Relaxed surfaces of TiGePt (F-43m)

Miller indices refer to the conventional cell with roughly a = 5.9 Å. A slab's termination, or an adsorbate's site, needn't be the most stable one. Unless it was free, the lattice is the bulk crystal's, which may come from another functional.

A (111) slab (5 Ge, 5 Pt and 5 Ti atoms), relaxed in r2SCAN with the first 7 atoms held:
15
Lattice="4.2053 0 0 -2.1027 3.6419 0 0 0 30.1513" pbc="T T F"
Pt 0 0 11.642
Ti 0 2.428 12.5
Ge 0 0 14.217
Pt 0 2.428 15.076
Ti 2.103 1.214 15.934
Ge 0 2.428 17.651
Pt 2.103 1.214 18.509
Ge 0 2.428 7.653
Pt 2.103 1.214 8.263
Ti 0 0 9.034
Ge 2.103 1.214 10.817
Ti 0 0 19.367
Ge 2.103 1.214 21.107
Pt 0 0 21.97
Ti 0 2.428 22.645

A (511) slab (10 Ge, 10 Pt and 10 Ti atoms), relaxed in r2SCAN with the first 12 atoms held:
30
Lattice="4.2053 0 0 -2.1027 10.9257 0 0 0 25.5731" pbc="T T F"
Ge 2.103 2.023 10.784
Pt 2.103 8.498 11.07
Ti 0 4.047 11.356
Ge 2.103 6.07 11.928
Pt 0 1.619 12.214
Ti 0 8.093 12.5
Ge 2.103 10.116 13.073
Pt 0 5.665 13.359
Ti 2.103 1.214 13.645
Ge 0 3.237 14.217
Pt 0 9.712 14.503
Ti 2.103 5.261 14.79
Ge 0 1.312 7.632
Ti 2.103 2.944 7.821
Pt 0 7.119 7.863
Ge 0 4.652 8.408
Pt 2.103 0.522 8.817
Ti 2.103 6.84 9.138
Ge 0 8.995 9.544
Pt 2.103 4.433 9.963
Ti 2.103 10.901 10.181
Ge 0 7.312 15.37
Pt 2.103 2.817 15.594
Ti 2.103 9.308 15.973
Ge 2.103 0.434 16.569
Pt 2.103 6.888 16.784
Ti 0 2.615 17.074
Ge 2.103 4.351 17.683
Pt 0 0.151 17.79
Ti 0 5.978 17.86

A (331) slab (10 Ge, 10 Pt and 10 Ti atoms), relaxed in r2SCAN with the first 12 atoms held:
30
Lattice="4.2053 0 0 2.1027 9.1653 0 0 0 27.6616" pbc="T T F"
Ge 4.205 3.859 11.443
Pt 2.103 2.412 11.784
Ti 4.205 0.965 12.125
Ge 2.103 7.236 12.808
Pt 4.205 5.789 13.149
Ti 2.103 4.341 13.49
Ge 2.103 1.447 14.172
Pt 0 0 14.513
Ti 4.205 7.718 14.854
Ge 4.205 4.824 15.536
Pt 2.103 3.377 15.877
Ti 4.205 1.93 16.218
Ge 4.209 2.624 7.639
Pt 2.107 1.319 7.859
Ti 2.108 9.004 8.091
Ge 2.108 6.227 8.728
Pt 4.21 4.805 9.059
Ti 2.104 3.396 9.323
Ge 2.105 0.432 10.151
Pt 2.105 8.188 10.448
Ti 4.208 6.734 10.741
Ge 2.103 8.242 16.934
Pt 4.205 6.798 17.202
Ti 2.102 5.355 17.537
Ge 2.102 2.345 18.278
Pt 4.204 0.953 18.673
Ti 4.204 8.623 18.976
Ge 4.204 5.876 19.674
Pt 2.101 4.357 19.785
Ti 4.203 3.023 20.117

A (100) slab (10 Ge, 10 Pt and 10 Ti atoms), relaxed in r2SCAN:
30
Lattice="5.9472 0 0 0 5.9472 0 0 0 29.568" pbc="T T F"
Pt 1.487 4.46 7.706
Ge 3.074 0.1 8.762
Ge 5.847 2.873 8.762
Ti 5.838 0.109 8.869
Ti 3.083 2.864 8.869
Pt 1.487 1.487 10.354
Pt 4.46 4.46 10.355
Ti 2.978 0.004 11.806
Ge 5.944 0.003 11.816
Ge 2.977 2.97 11.816
Ti 5.943 2.969 11.806
Pt 4.46 1.487 13.299
Pt 1.487 4.46 13.289
Ti 0.003 0 14.784
Ge 2.972 0 14.784
Ge 0.002 2.974 14.784
Ti 2.97 2.974 14.784
Pt 1.487 1.487 16.279
Pt 4.46 4.46 16.269
Ge 2.977 2.977 17.752
Ti 5.943 2.978 17.762
Ti 2.978 5.943 17.762
Ge 5.944 5.944 17.752
Pt 4.46 1.487 19.213
Pt 1.487 4.46 19.214
Ti 3.083 3.083 20.699
Ti 5.838 5.838 20.699
Ge 5.847 3.074 20.806
Ge 3.074 5.847 20.806
Pt 1.487 1.487 21.862

A (311) slab (9 Ge, 9 Pt and 9 Ti atoms), relaxed in r2SCAN with the first 12 atoms held:
27
Lattice="4.2053 0 0 -2.1027 6.9737 0 0 0 30.3901" pbc="T T F"
Ti 2.103 0.634 12.281
Pt 0 5.072 12.729
Ge 0 2.536 13.178
Ti 2.103 4.438 14.074
Pt 2.103 1.902 14.523
Ge 0 6.34 14.971
Ti 0 1.268 15.867
Pt 2.103 5.706 16.316
Ge 2.103 3.17 16.764
Ti 0 5.072 17.661
Pt 0 2.536 18.109
Ge 0 0 18.557
Pt 2.103 0.61 7.549
Ge 0 5.133 7.891
Ti 0 0.019 8.715
Pt 2.103 4.515 9.172
Ge 2.103 2.01 9.605
Ti 0 3.798 10.465
Pt 0 1.266 10.951
Ge 2.103 5.71 11.411
Ti 2.103 1.907 19.436
Pt 0 6.333 19.874
Ge 0 3.846 20.365
Ti 2.103 5.79 21.337
Pt 2.103 3.217 21.673
Ge 2.103 0.564 22.152
Ti 0 2.158 22.588

A (210) slab (20 Ge, 20 Pt and 20 Ti atoms), relaxed in r2SCAN with the first 22 atoms held:
60
Lattice="7.2838 0 0 -2.4279 10.8581 0 0 0 27.9983" pbc="T T F"
Ti 4.856 1.086 12.004
Ge 6.07 3.8 12.004
Ti 0 6.515 12.004
Ge 1.214 9.229 12.004
Pt 3.642 3.257 12.669
Pt -1.214 8.686 12.669
Ge 0 0 13.334
Ti 1.214 2.715 13.334
Ge 2.428 5.429 13.334
Ti 3.642 8.144 13.334
Pt 0 4.886 13.999
Pt 2.428 10.315 13.999
Ge 3.642 1.629 14.664
Ti 4.856 4.343 14.664
Ge -1.214 7.058 14.664
Ti 0 9.772 14.664
Pt 1.214 1.086 15.329
Pt 3.642 6.515 15.329
Ti 6.07 0.543 15.994
Ge 0 3.257 15.994
Ti 1.214 5.972 15.994
Ge 2.428 8.686 15.994
Pt 5.988 2.162 7.563
Ge 4.809 4.288 8.009
Ge 0.073 9.789 8.003
Ti 3.579 1.514 8.087
Ti -0.729 7.279 8.259
Pt 2.437 3.715 8.775
Pt 4.883 9.172 8.772
Ge 6.08 0.43 9.325
Ge 1.309 5.972 9.266
Ti 2.307 8.641 9.299
Ti -0.01 3.283 9.366
Pt -1.186 5.457 9.992
Pt 3.643 0.01 10.077
Ti 3.658 4.89 10.641
Ge 2.404 2.155 10.705
Ge 4.834 7.574 10.664
Ti -1.233 10.315 10.666
Pt -0.007 1.624 11.34
Pt 2.431 7.065 11.339
Pt 0.009 8.14 16.646
Pt 4.853 2.719 16.668
Ge 3.638 4.864 17.328
Ti 4.866 7.597 17.327
Ge -1.21 10.271 17.298
Ti 2.425 2.175 17.36
Pt 3.636 9.791 17.92
Pt 1.228 4.368 18.004
Ti 6.111 3.836 18.631
Ge 4.724 1.02 18.666
Ge -0.016 6.578 18.733
Ti 1.252 9.077 18.718
Pt 2.346 0.434 19.232
Pt 4.823 6.002 19.211
Ti 2.309 5.938 19.733
Ti 4.785 10.728 19.915
Ge 1.208 2.615 19.976
Ge 3.609 8.222 20.013
Pt 6.106 2.099 20.412

A (221) slab (11 Ge, 11 Pt and 11 Ti atoms), relaxed in r2SCAN with the first 13 atoms held:
33
Lattice="4.2053 0 0 0 12.6159 0 0 0 25.6032" pbc="T T F"
Pt 0 11.915 10.819
Ge 0 4.205 11.315
Ti 2.103 10.513 11.315
Pt 2.103 2.804 11.81
Ti 0 1.402 12.306
Ge 2.103 7.71 12.306
Pt 0 6.308 12.802
Ti 2.103 4.906 13.297
Ge 0 11.214 13.297
Pt 2.103 9.812 13.793
Ge 2.103 2.103 14.288
Ti 0 8.411 14.288
Pt 0 0.701 14.784
Ge 0 2.572 7.623
Pt 2.103 1.277 7.987
Ti 0 12.434 8.409
Ge 2.103 6.186 8.644
Pt 0 4.848 8.875
Ti 2.103 3.45 9.255
Ge 0 9.792 9.32
Pt 2.103 8.42 9.84
Ti 0 7.048 10.263
Ge 2.103 0.664 10.383
Ge 0 5.556 15.316
Ti 2.103 11.935 15.251
Pt 2.103 4.151 15.82
Ti 0 2.746 16.281
Ge 2.103 9.067 16.275
Pt 0 7.701 16.793
Ti 2.103 6.319 17.108
Ge 0 0.016 17.306
Pt 2.103 11.175 17.609
Ti 0 9.887 18.078

A (531) slab (11 Ge, 11 Pt and 11 Ti atoms), relaxed in r2SCAN with the first 12 atoms held:
33
Lattice="7.2838 0 0 -1.214 7.1819 0 0 0 25.5066" pbc="T T F"
Ti 3.642 5.54 11.12
Pt 3.642 0.616 11.371
Ge 2.428 2.873 11.622
Ti 1.214 0.205 12.125
Pt 0 2.462 12.376
Ge 6.07 4.72 12.628
Ti 4.856 2.052 13.13
Pt 3.642 4.309 13.382
Ge 2.428 6.566 13.633
Ti 1.214 3.899 14.136
Pt 0 6.156 14.387
Ge 0 1.231 14.638
Pt 2.372 0.345 7.57
Ge 1.19 2.506 7.733
Ti 6.004 7.049 8.193
Pt 6.076 2.193 8.444
Ge 4.863 4.542 8.495
Ti 3.652 1.876 9.097
Pt 2.442 4.065 9.368
Ge 1.252 6.263 9.673
Ti -0.023 3.692 10.08
Pt 6.072 5.955 10.398
Ge 6.053 1.006 10.643
Ti 4.86 5.757 15.131
Pt 4.839 0.85 15.338
Ge 3.586 3.027 15.669
Ti 2.436 0.309 16.243
Pt 1.191 2.621 16.415
Ge -0.021 4.954 16.702
Ti 6.073 2.182 17.105
Pt 4.835 4.497 17.249
Ge 3.609 6.854 17.644
Ti 2.306 4.572 17.697

A (310) slab (11 Ge, 11 Pt and 11 Ti atoms), relaxed in r2SCAN:
33
Lattice="5.9472 0 0 0 9.4034 0 0 0 24.1034" pbc="T T F"
Pt 4.502 1.758 7.526
Ge 0.103 6.757 7.464
Ti 2.683 6.938 7.514
Ge 2.873 0.011 8.213
Ti 0.112 9.305 8.315
Pt 1.543 4.788 8.386
Ge 0.078 2.867 9.147
Ti 2.982 2.794 9.218
Pt 4.414 7.564 9.291
Pt 1.485 0.947 10.206
Ge 3.009 5.649 10.177
Ti 5.939 5.646 10.152
Pt 4.469 3.756 11.081
Ge 0.005 8.467 11.139
Ti 2.959 8.481 11.143
Ge 2.99 1.881 12.052
Ti 5.94 1.881 12.052
Pt 1.491 6.582 12.052
Pt 4.469 0.005 13.022
Ge 0.005 4.697 12.964
Ti 2.959 4.684 12.96
Pt 1.485 2.814 13.897
Ge 3.009 7.516 13.927
Ti 5.939 7.518 13.952
Pt 4.414 5.601 14.813
Ti 2.982 0.968 14.885
Ge 0.078 0.895 14.956
Pt 1.543 8.377 15.717
Ti 0.112 3.86 15.788
Ge 2.873 3.751 15.891
Pt 4.502 2.004 16.577
Ti 2.683 6.227 16.59
Ge 0.103 6.408 16.639

A (110) slab (7 Ge, 7 Pt and 7 Ti atoms), relaxed in r2SCAN:
21
Lattice="4.2053 0 0 0 5.9472 0 0 0 27.3159" pbc="T T F"
Ge 0 2.946 7.335
Ti 0 5.907 7.381
Pt 2.103 1.441 7.481
Ti 2.103 2.997 9.428
Pt 0 4.501 9.467
Ge 2.103 5.932 9.476
Ti 0 0.023 11.562
Pt 2.103 1.496 11.556
Ge 0 2.984 11.556
Ge 2.103 0.012 13.658
Ti 2.103 2.988 13.658
Pt 0 4.477 13.658
Ti 0 0.023 15.754
Pt 2.103 1.496 15.76
Ge 0 2.984 15.759
Pt 0 4.501 17.849
Ge 2.103 5.932 17.84
Ti 2.103 2.997 17.888
Pt 2.103 1.441 19.835
Ti 0 5.907 19.935
Ge 0 2.946 19.981

A (211) slab (10 Ge, 10 Pt and 10 Ti atoms), relaxed in r2SCAN with the first 9 atoms held:
30
Lattice="4.2053 0 0 0 10.3009 0 0 0 26.8397" pbc="T T F"
Pt 0 0.858 12.206
Ti 0 3.434 12.206
Ge 0 8.584 12.206
Ti 2.103 0 13.42
Ge 2.103 5.15 13.42
Pt 2.103 7.726 13.42
Ge 0 1.717 14.634
Pt 0 4.292 14.634
Ti 0 6.867 14.634
Ge 0 2.117 7.816
Ti 2.103 3.655 8.535
Pt 2.103 1.028 8.671
Ge 2.103 8.78 8.834
Ti 0 0.044 9.728
Ge 0 5.171 9.698
Pt 0 7.787 9.799
Pt 2.103 4.29 11.012
Ti 2.103 6.84 10.951
Ge 2.103 1.751 11.056
Pt 2.103 0.861 15.842
Ti 2.103 3.423 15.837
Ge 2.103 8.59 15.856
Ti 0 10.273 17.029
Ge 0 5.174 17.064
Pt 0 7.74 17.098
Ti 2.103 6.85 18.165
Ge 2.103 1.667 18.322
Pt 2.103 4.32 18.279
Pt 0 0.918 19.337
Ti 0 3.393 19.26

A (210) slab (10 Ge, 10 Pt and 10 Ti atoms), relaxed in r2SCAN with the first 12 atoms held:
30
Lattice="5.9472 0 0 -2.9736 6.6492 0 0 0 27.3334" pbc="T T F"
Ti 0 1.33 11.34
Ge 2.974 1.33 11.34
Pt 1.487 5.984 12.004
Ge 0 3.99 12.669
Ti 2.974 3.99 12.669
Pt 1.487 1.995 13.334
Ge 0 0 13.999
Ti 2.974 0 13.999
Pt -1.487 4.654 14.664
Ti 0 2.66 15.329
Ge 2.974 2.66 15.329
Pt 4.46 0.665 15.994
Ge 3.082 0.131 7.459
Ti 5.648 0.341 7.575
Pt 1.535 4.695 8.12
Ti 3.065 2.574 8.645
Ge -0.007 2.719 8.611
Pt 1.461 0.681 9.387
Ti 0.007 5.308 9.99
Ge 3.01 5.312 10.008
Pt 4.457 3.324 10.677
Ge 0.024 5.339 16.648
Ti 2.968 5.314 16.695
Pt 1.455 3.321 17.289
Ti 2.965 1.366 17.959
Ge 0.031 1.247 18.054
Pt -1.439 5.928 18.572
Ti 0.049 3.927 19.238
Ge 2.815 4.1 19.455
Pt 4.373 2.116 19.818

A (100) slab (5 Ge, 5 Pt and 5 Ti atoms), relaxed in r2SCAN with the first 6 atoms held:
15
Lattice="4.2053 0 0 0 4.2053 0 0 0 28.0812" pbc="T T F"
Pt 2.103 0 11.81
Ti 0 0 13.297
Ge 2.103 2.103 13.297
Pt 0 2.103 14.784
Ge 0 0 16.271
Ti 2.103 2.103 16.271
Ge 2.103 2.103 7.282
Ti 0 0 7.379
Pt 0 2.103 8.873
Ge 0 0 10.328
Ti 2.103 2.103 10.328
Pt 2.103 0 17.739
Ti 0 0 19.201
Ge 2.103 2.103 19.302
Pt 0 2.103 20.539
